Relaxed point defects in ZrTi5C3 (C2/m)

Each is one defect in a periodic cell, named by the atoms that it adds and removes. Nearby atoms may have rearranged, and its site needn't be the most stable one. Unless it was free, the lattice is the bulk crystal's, which may come from another functional.

Co in place of one Zr atom (C24CoTi40Zr7, net moment 1.6 μB), relaxed in r2SCAN:
72
Lattice="3.5027 7.0667 -7.223 -7.0055 0 14.446 2.7586 0 14.4491" pbc="T T T"
Ti 2.857 5.638 -2.479
C -0.051 0 0.161
C 1.024 3.547 1.211
Co -0.031 0 2.167
Ti 2.135 4.955 2.36
Ti -0.608 3.625 2.66
C -1.573 0 3.476
C 3.122 3.535 3.61
Ti -0.645 1.429 4.744
C -0.814 3.546 4.839
Ti 4.154 4.947 4.852
Ti -0.762 5.661 4.882
Zr 1.433 3.585 5.033
C 0.332 0 5.99
Ti -0.824 3.541 7.006
Ti 1.379 1.414 7.207
C 1.367 3.541 7.237
Ti 1.38 5.668 7.238
Ti -1.307 0 7.425
Ti 3.567 3.515 7.447
C -2.478 3.52 8.434
Zr -3.567 0 9.413
Zr 1.331 3.576 9.439
Ti 3.65 5.642 9.516
C -1.314 0 9.613
Ti -1.368 2.111 9.583
C 3.575 3.53 9.623
Ti -1.488 4.954 9.647
Ti 0.773 0 9.875
Ti -4.11 3.442 9.883
C -0.38 3.532 10.833
Ti -1.516 0 11.814
Ti 3.377 3.554 11.799
C 0.578 0 12.046
Ti -4.265 1.405 12.105
Ti 0.652 2.12 12.075
C -4.317 3.521 12.062
Ti 0.624 4.951 12.083
Zr -2.07 3.482 12.256
C 1.724 3.54 13.25
C -3.198 0 13.287
Ti 0.538 0 14.206
Ti -4.326 3.526 14.229
Ti 2.766 4.952 14.429
Ti -2.123 5.653 14.43
Ti -2.123 1.399 14.461
Ti 2.7 2.125 14.53
C -2.136 3.526 14.46
Ti 0.064 3.551 14.67
Ti -4.898 0 14.761
C -1.064 0 15.694
Ti 0.148 1.425 16.739
Zr -2.172 3.49 16.662
C 0.072 3.537 16.846
Ti -0.031 5.654 16.836
C -4.957 0 16.876
Ti -4.991 2.113 16.87
Ti -2.794 0 17.066
Ti -5.014 0 19.017
Ti -0.125 3.512 19.022
C -2.902 0 19.24
Ti -2.878 2.115 19.306
Zr -0.617 0 19.369
C -1.779 3.527 20.473
Ti -2.919 0 21.414
C -0.723 0 21.612
Ti -0.737 2.114 21.652
Ti -0.803 4.941 21.753
C -4.587 0 22.857
Ti -3.534 1.413 24.059
C -2.519 0 25.303
Zr -4.186 0 26.784

Co in place of one Ti atom (C24CoTi39Zr8, net moment 1.2 μB), relaxed in r2SCAN:
72
Lattice="3.5027 7.0667 -7.223 -7.0055 0 14.446 2.7586 0 14.4491" pbc="T T T"
Ti 2.769 5.731 -2.377
Ti 0.018 2.13 -0.02
C 1.045 3.54 1.192
Zr -0.032 0.067 2.223
Zr -0.052 7.056 2.217
Ti 2.11 4.944 2.378
Ti -0.603 3.476 2.644
Ti 4.265 7.064 2.649
C -1.742 0.029 3.619
C 3.127 3.543 3.612
C -1.748 7.05 3.626
C -0.833 3.428 4.829
Ti -0.726 5.582 4.849
C 4.065 7.064 4.831
Co -0.775 1.409 4.882
Ti 4.118 4.945 4.869
Zr 1.404 3.393 4.994
C 0.309 0.074 5.989
C 0.335 7.048 6.018
Ti -0.832 3.462 6.995
C -3.503 0.02 7.231
C 1.361 3.52 7.203
Ti -3.512 4.942 7.245
Ti 1.381 5.643 7.204
C -3.497 7.066 7.233
Ti 1.394 1.402 7.253
Ti -1.311 7.047 7.44
Ti -1.314 0.044 7.459
Ti 3.562 3.522 7.45
C -2.462 3.534 8.431
C 2.423 7.054 8.413
Zr 1.321 3.534 9.419
C -1.318 -0.001 9.631
Ti -1.397 2.122 9.616
C 3.561 3.544 9.63
Ti -1.389 4.963 9.593
Ti 3.513 5.661 9.607
Ti -4.119 3.542 9.876
Ti 0.786 7.059 9.869
C -0.372 3.541 10.839
Ti -1.518 0 11.803
Ti 3.373 3.547 11.801
C -4.318 3.561 12.044
Ti -4.243 1.414 12.081
Ti 0.641 2.119 12.076
Ti 0.651 4.959 12.073
Zr -2.079 3.551 12.24
C 1.722 3.538 13.244
Ti 0.575 0.003 14.226
Ti -4.31 3.56 14.208
Ti 0.562 7.064 14.219
C -2.11 3.556 14.445
Ti 2.759 4.957 14.445
Ti -2.147 5.678 14.415
Ti -2.126 1.415 14.452
Ti 0.078 3.534 14.677
C -1.082 7.047 15.657
Ti -4.803 2.124 16.746
Zr -2.162 3.549 16.658
C -4.79 0.018 16.833
Ti -0.019 1.416 16.801
Ti 0.012 5.644 16.825
C 0.083 3.526 16.858
Ti -5 0.037 19.018
Ti -0.139 3.477 19.037
C -2.921 0.005 19.267
Ti -2.859 2.118 19.293
Zr -0.677 0.061 19.478
Zr -0.694 7.046 19.47
C -1.787 3.536 20.476
Ti -0.804 2.132 21.731
Ti -3.507 1.415 24.04

Co in place of one C atom (C23CoTi40Zr8), relaxed in r2SCAN:
72
Lattice="3.5027 7.0667 -7.223 -7.0055 0 14.446 2.7586 0 14.4491" pbc="T T T"
Ti 2.593 5.572 -2.529
C -0.004 0 0.025
C 1.043 3.53 1.204
Zr -0.014 0 2.245
Ti 2.086 4.943 2.418
Ti -0.619 3.543 2.644
C 3.124 3.526 3.626
Ti -0.91 1.495 4.694
C -0.822 3.563 4.835
Ti 4.121 4.944 4.877
Ti -0.714 5.651 4.861
Zr 1.415 3.411 5.025
Co 0.334 0 5.935
Ti -0.813 3.507 7.003
C 1.376 3.534 7.222
Ti 1.381 5.646 7.209
Ti 1.472 1.436 7.343
Ti -1.367 0 7.514
Ti 3.571 3.513 7.457
C -2.46 3.537 8.427
Zr -3.563 0 9.449
Zr 1.327 3.519 9.436
Ti -1.332 4.943 9.547
Ti -1.417 2.123 9.641
C 3.567 3.526 9.625
Ti 3.468 5.639 9.553
C -1.325 0 9.669
Ti 0.756 0 9.901
Ti -4.122 3.524 9.867
C -0.379 3.541 10.849
C -5.245 0 10.874
Ti -1.516 0 11.822
Ti 3.354 3.512 11.803
Ti 0.694 4.948 12.047
C 0.565 0 12.066
Ti -4.217 1.416 12.084
Ti 0.618 2.122 12.1
C -4.324 3.504 12.058
Zr -2.088 3.656 12.248
C -3.155 0 13.254
C 1.716 3.528 13.257
Ti 0.575 0 14.219
Ti -4.316 3.559 14.226
Ti -2.122 1.421 14.432
C -2.127 3.533 14.445
Ti 2.751 2.123 14.46
Ti 2.731 4.94 14.477
Ti -2.031 5.63 14.566
Ti -4.814 0 14.653
Ti 0.068 3.554 14.68
C -1.082 0 15.606
Zr -2.176 3.547 16.659
C -4.765 0 16.785
Ti -0.035 1.428 16.776
Ti -4.835 2.124 16.77
C 0.065 3.541 16.848
Ti 0.026 5.649 16.853
Ti -2.693 0 17.059
C 0.926 0 17.956
Ti -4.893 0 18.924
Ti -0.149 3.554 19.026
C -2.869 0 19.239
Ti -2.808 2.119 19.27
Zr -0.667 0 19.489
C -1.786 3.539 20.48
Ti -2.938 0 21.436
C -0.775 0 21.695
Ti -0.771 2.127 21.7
Ti -0.752 4.943 21.683
C -4.536 0 22.949
Ti -3.476 1.418 24.076
Zr -4.201 0 26.706
